Relaxed structures: I4/mcm KInTe2(110) on P63/mmc SrIn2P2(0001)

1 cell of KInTe2(110) on 3 of SrIn2P2(0001), with [1-11] along [1-100]; the film is strained by +1.1% and −3.0% in the plane and +0.7% along its normal. The learned potential PET-MAD placed the film on the substrate, for up to three pairs of terminations. DFT then relaxed up to 6 Å on each side of the interface, with the rest of the substrate held and the rest of the film rigid, and the same atoms of each slab alone.

The interface (26 In, 8 K, 18 P, 9 Sr and 16 Te atoms), relaxed in r2SCAN+rVV10:
77
Lattice="0 7.1145 0 -6.1614 -3.5573 0 0 0 64" pbc="T T F"
In -4.108 -2.37 6.915
In -2.054 1.188 6.915
In 0 4.745 6.915
P -2.054 -1.183 8.127
P -4.108 2.374 8.127
P 0 2.374 8.127
Sr -4.107 0.002 10.054
Sr 0 0.002 10.054
Sr -2.054 3.559 10.054
P -4.108 -2.372 12.037
P -2.054 1.186 12.037
P 0 4.743 12.037
In -2.054 -1.186 13.172
In -4.108 2.371 13.172
In 0 2.372 13.172
In -2.054 -1.186 15.951
In -4.108 2.371 15.951
In 0 2.372 15.951
P -4.108 -2.372 17.085
P -2.054 1.186 17.085
P 0 4.743 17.085
Sr -4.108 0 19.031
Sr 0 0 19.031
Sr -2.054 3.557 19.031
P -2.054 -1.186 20.977
P -4.108 2.371 20.977
P 0 2.372 20.977
In -4.108 -2.372 22.112
In -2.054 1.186 22.112
In 0 4.743 22.112
In -4.108 -2.372 24.891
In -2.054 1.186 24.891
In 0 4.743 24.891
P -2.054 -1.186 26.025
P -4.108 2.371 26.025
P 0 2.372 26.025
Sr -6.156 -3.527 27.966
Sr -4.122 -0.044 27.978
Sr -2.049 3.572 27.966
P -2.044 1.199 29.842
P -0.004 4.731 29.858
P -4.138 -2.352 30.098
In -4.112 2.307 30.819
In -1.965 -1.122 31.001
In -0.226 2.493 31.476
K -3.995 -2.252 33.465
Te -3.75 1.366 33.702
In -5.463 0.68 35.901
In -2.352 2.49 35.975
Te -1.888 5.261 36.007
Te -5.931 -2.092 36.125
Te -3.942 1.582 38.095
K -3.932 -1.966 39.079
K -0.851 -0.188 39.077
Te -0.854 3.369 39.963
Te -2.833 -0.307 42.149
In -5.47 0.699 42.148
In -2.397 2.482 42.147
Te -5.033 3.483 42.147
Te -0.853 3.366 44.334
K -3.932 -1.966 45.216
K -0.851 -0.188 45.218
Te -3.934 1.591 46.102
Te -5.913 -2.085 48.287
In -5.478 0.703 48.286
In -2.389 2.477 48.286
Te -1.952 5.261 48.286
Te -3.933 1.588 50.472
K -3.932 -1.966 51.356
K -0.851 -0.188 51.354
Te -0.853 3.366 52.247
Te -2.852 -0.292 54.393
In -5.475 0.673 54.431
In -2.384 2.495 54.435
Te -5.006 3.457 54.393
Te -0.841 3.354 56.657
K -0.849 -0.205 57.111

The strained slab of I4/mcm KInTe2(110) alone (8 In, 8 K and 16 Te atoms), relaxed in r2SCAN+rVV10:
32
Lattice="0 7.1145 0 -6.1614 -3.5573 0 0 0 38.4" pbc="T T F"
K -3.944 -1.961 7.306
Te -3.939 1.598 7.76
Te -5.947 -2.048 10.024
In -5.481 0.739 9.983
In -2.41 2.474 9.986
Te -1.94 5.257 10.024
Te -3.95 1.61 12.172
K -3.948 -1.943 13.062
K -0.867 -0.164 13.06
Te -0.87 3.393 13.946
Te -2.849 -0.283 16.132
In -5.486 0.722 16.131
In -2.413 2.506 16.13
Te -5.049 3.506 16.13
Te -0.869 3.39 18.317
K -3.948 -1.943 19.199
K -0.867 -0.164 19.201
Te -3.95 1.614 20.085
Te -5.93 -2.062 22.27
In -5.494 0.727 22.269
In -2.405 2.501 22.27
Te -1.968 5.285 22.269
Te -3.95 1.611 24.455
K -3.948 -1.943 25.34
K -0.867 -0.164 25.337
Te -0.87 3.39 26.23
Te -2.868 -0.269 28.377
In -5.491 0.697 28.414
In -2.401 2.518 28.418
Te -5.022 3.48 28.376
Te -0.857 3.377 30.64
K -0.865 -0.181 31.094
